Relaxed structures: C2/m NbAs2(10-1) on R-3m CaCN2(01-12)

2 cells of NbAs2(10-1) on 3 of CaCN2(01-12), with [010] along [20-2-1]; the film is strained by +4.2% and −4.8% in the plane and +0.4% along its normal. The learned potential PET-MAD placed the film on the substrate, for up to three pairs of terminations. DFT then relaxed up to 6 Å on each side of the interface, with the rest of the substrate held and the rest of the film rigid, and the same atoms of each slab alone.

The interface (32 As, 21 C, 21 Ca, 42 N and 16 Nb atoms), relaxed in r2SCAN+rVV10:
132
Lattice="3.6669 5.3789 0 -7.3338 5.3789 0 0 0 48" pbc="T T F"
N -1.832 1.681 7.028
N -5.499 7.06 7.028
N -1.832 7.06 7.028
C -5.498 5.9 7.393
C -1.831 5.9 7.393
C 1.836 5.9 7.393
Ca -3.663 3.148 7.47
Ca 0.003 3.148 7.47
Ca -3.663 8.527 7.47
N -5.497 4.724 7.783
N -1.83 4.724 7.783
N 1.837 4.724 7.783
N -3.667 2.966 9.87
N 0 2.966 9.87
N -3.667 8.344 9.87
C 0 1.831 10.331
Ca -5.499 4.524 10.29
Ca -1.832 4.524 10.29
Ca 1.835 4.524 10.29
C -3.667 7.21 10.331
C 0 7.21 10.331
N 0.001 0.696 10.793
N -3.666 6.075 10.793
N 0.001 6.075 10.793
N -5.5 4.2 12.751
N -1.833 4.2 12.751
N 1.834 4.2 12.751
Ca 0 0.379 13.235
C -1.833 3.069 13.235
C 1.834 3.069 13.235
Ca -3.667 5.758 13.235
Ca 0 5.758 13.235
C -1.833 8.448 13.235
N -1.833 1.938 13.719
N -5.5 7.317 13.719
N -1.833 7.317 13.719
N 0 0.071 15.67
N -3.667 5.449 15.67
N 0 5.449 15.67
Ca -1.833 1.629 16.154
C -3.667 4.319 16.154
C 0 4.319 16.154
Ca -5.5 7.008 16.154
Ca -1.833 7.008 16.154
C -3.667 9.697 16.154
N -3.667 3.188 16.638
N 0 3.188 16.638
N -3.667 8.567 16.638
N -5.5 6.699 18.589
N -1.833 6.699 18.589
N 1.833 6.699 18.589
Ca -3.667 2.879 19.073
Ca 0 2.879 19.073
C -5.5 5.569 19.073
C -1.833 5.569 19.073
C 1.834 5.569 19.073
Ca -3.667 8.258 19.073
N -5.5 4.438 19.558
N -1.833 4.438 19.558
N 1.833 4.438 19.558
N -0.004 2.577 21.511
N -3.701 7.963 21.52
N 0.005 7.956 21.498
C -0.011 1.424 21.928
Ca -5.499 4.118 21.971
Ca -1.831 4.135 21.993
Ca 1.785 4.158 21.988
C -3.676 6.821 21.966
C -0.024 6.839 22.009
N -0.02 0.27 22.345
N -3.647 5.679 22.418
N -0.055 5.725 22.523
N -1.851 3.989 24.433
N -1.798 9.126 24.414
N 1.757 4.002 24.493
C 1.782 2.777 24.607
N -5.514 6.943 24.717
Ca -0.043 0.112 24.754
C -1.828 2.801 24.771
Ca -3.678 5.473 24.817
Ca -0.04 5.538 24.994
N -1.814 1.626 25.094
C -1.871 8.099 25.076
N -1.949 7.068 25.762
As -4.669 7.032 27.473
As -2.727 9.778 27.451
As -1.417 4.75 27.862
As 0.406 7.573 27.972
Nb -2.132 7.271 28.346
Nb -3.973 4.593 28.55
Nb -4.631 9.056 29.137
Nb -6.493 6.381 29.171
As 0.046 3.602 29.482
As 1.892 6.272 29.465
As -4.059 6.675 30.253
As -2.238 9.297 30.253
As -2.988 3.822 30.941
As -1.169 6.525 30.899
As 0.156 1.549 31.647
As 1.996 4.237 31.62
Nb -0.587 4.091 32.084
Nb 1.236 6.773 32.082
Nb -3.1 5.905 32.676
Nb -1.267 8.595 32.676
As -5.689 5.784 33.207
As -3.855 8.473 33.207
As -2.549 3.489 33.858
As -0.716 6.179 33.858
As 0.41 3.322 34.578
As 2.243 6.012 34.578
As -3.784 6.413 35.227
As -1.95 9.103 35.227
Nb -6.374 6.288 35.758
Nb -4.541 8.977 35.758
Nb -1.566 2.748 36.346
Nb 0.268 5.437 36.346
As -2.324 5.297 36.835
As -0.49 7.986 36.835
As 0.81 3.036 37.495
As 2.643 5.725 37.495
As -5.398 5.538 38.137
As -3.564 8.227 38.137
As -2.233 3.247 38.998
As -0.399 5.937 38.998
Nb -3.051 5.846 39.336
Nb -1.218 8.536 39.336
Nb -5.532 7.635 39.858
Nb -3.699 10.325 39.858
As -0.729 2.065 40.548
As 1.104 4.754 40.548
As -4.987 5.236 41.036
As -3.154 7.926 41.036

The strained slab of C2/m NbAs2(10-1) alone (32 As and 16 Nb atoms), relaxed in r2SCAN+rVV10:
48
Lattice="3.6669 5.3789 0 -7.3338 5.3789 0 0 0 26.88" pbc="T T F"
As -4.955 6.94 6.615
As -3.121 9.63 6.615
As -1.875 4.744 7.187
As -0.042 7.433 7.187
Nb -4.365 4.509 7.753
Nb -2.531 7.199 7.753
Nb 0.48 0.93 8.323
Nb 2.314 3.619 8.323
As -0.325 3.517 8.68
As 1.508 6.207 8.68
As -4.478 6.596 9.493
As -2.645 9.285 9.493
As -3.381 3.762 10.161
As -1.547 6.452 10.161
As -0.221 1.476 10.833
As 1.613 4.165 10.833
Nb -0.972 4.016 11.299
Nb 0.861 6.706 11.299
Nb -3.49 5.842 11.899
Nb -1.656 8.531 11.899
As -6.078 5.72 12.43
As -4.244 8.409 12.43
As -2.939 3.426 13.081
As -1.105 6.115 13.081
As 0.021 3.258 13.801
As 1.854 5.948 13.801
As -4.173 6.35 14.45
As -2.34 9.039 14.45
Nb 0.57 0.845 14.98
Nb 2.404 3.535 14.98
Nb -1.955 2.684 15.568
Nb -0.122 5.373 15.568
As -2.713 5.233 16.058
As -0.879 7.923 16.058
As 0.42 2.972 16.718
As 2.254 5.662 16.718
As -5.787 5.474 17.36
As -3.954 8.164 17.36
As -2.622 3.184 18.22
As -0.788 5.873 18.22
Nb -3.44 5.783 18.559
Nb -1.607 8.472 18.559
Nb 1.413 2.193 19.081
Nb 3.246 4.882 19.081
As -1.119 2.001 19.77
As 0.715 4.691 19.77
As -5.376 5.172 20.259
As -3.543 7.862 20.259
